Monoclinic Na4In4Po3Te from first principles

Na4In4Po3Te was modelled from RbInPo (Cmcm; itself a constructed crystal) by replacing 25% of the Po by Te in an ordered pattern, then replacing Rb by Na.

The geometry is from r2SCAN (VASP, 450 eV cutoff) under symmetry constraints. Values from PBEsol (VASP) and the machine-learned potential PET-MAD-S 1.6 follow a separate relaxation.

Computing times, on virtual CPUs of a shared Intel Xeon server
Method | k-points | One run
r2SCAN (VASP) | 4×4×3 | 4.8 min on 4 CPUs
PBEsol (VASP) | 4×4×3 | 3.1 min on 2 CPUs
OFR2 (VASP) | 4×4×3 | 16 min on 4 CPUs
HSE06 (VASP) | 2×2×2 | 2.4 min on 16 CPUs
PET-MAD-S 1.6 | n/a | under 1 s on 1 CPU
One run is the wall time to compute the 12-atom cell from scratch, at fixed geometry with those k-points, plus any analysis of its bands, orbitals and charges, which differs between methods.

The crystal is monoclinic (Cm). Its primitive cell in extended XYZ format, in Å:
12
Lattice="-4.3228 -0.0021 5.1406 4.3228 0.0021 5.1406 2.1662 9.0058 0" pbc="T T T"
Na -0.01 3.129 8.996
Na 0.012 3.025 3.855
Na 2.161 5.968 6.427
Na 2.161 5.968 1.284
In 2.133 8.39 8.996
In 2.199 8.388 3.855
In 0.002 0.578 6.427
In 0.002 0.578 1.284
Te 4.327 6.355 3.855
Po 0.006 6.31 3.855
Po 2.163 2.674 6.44
Po -2.16 2.672 6.412

At 0 K, PET-MAD-S 1.6 finds no imaginary vibration in a supercell of 48 atoms.

Property | r2SCAN | PBEsol | PET-MAD-S 1.6
Formation energy (eV/atom) | −0.638 | −0.442 | −0.636
Volume per atom (Å³) | 33.35 | 32.73 | 33.15
Bulk modulus (GPa) | n/a | n/a | 23

It has no band gap in r2SCAN.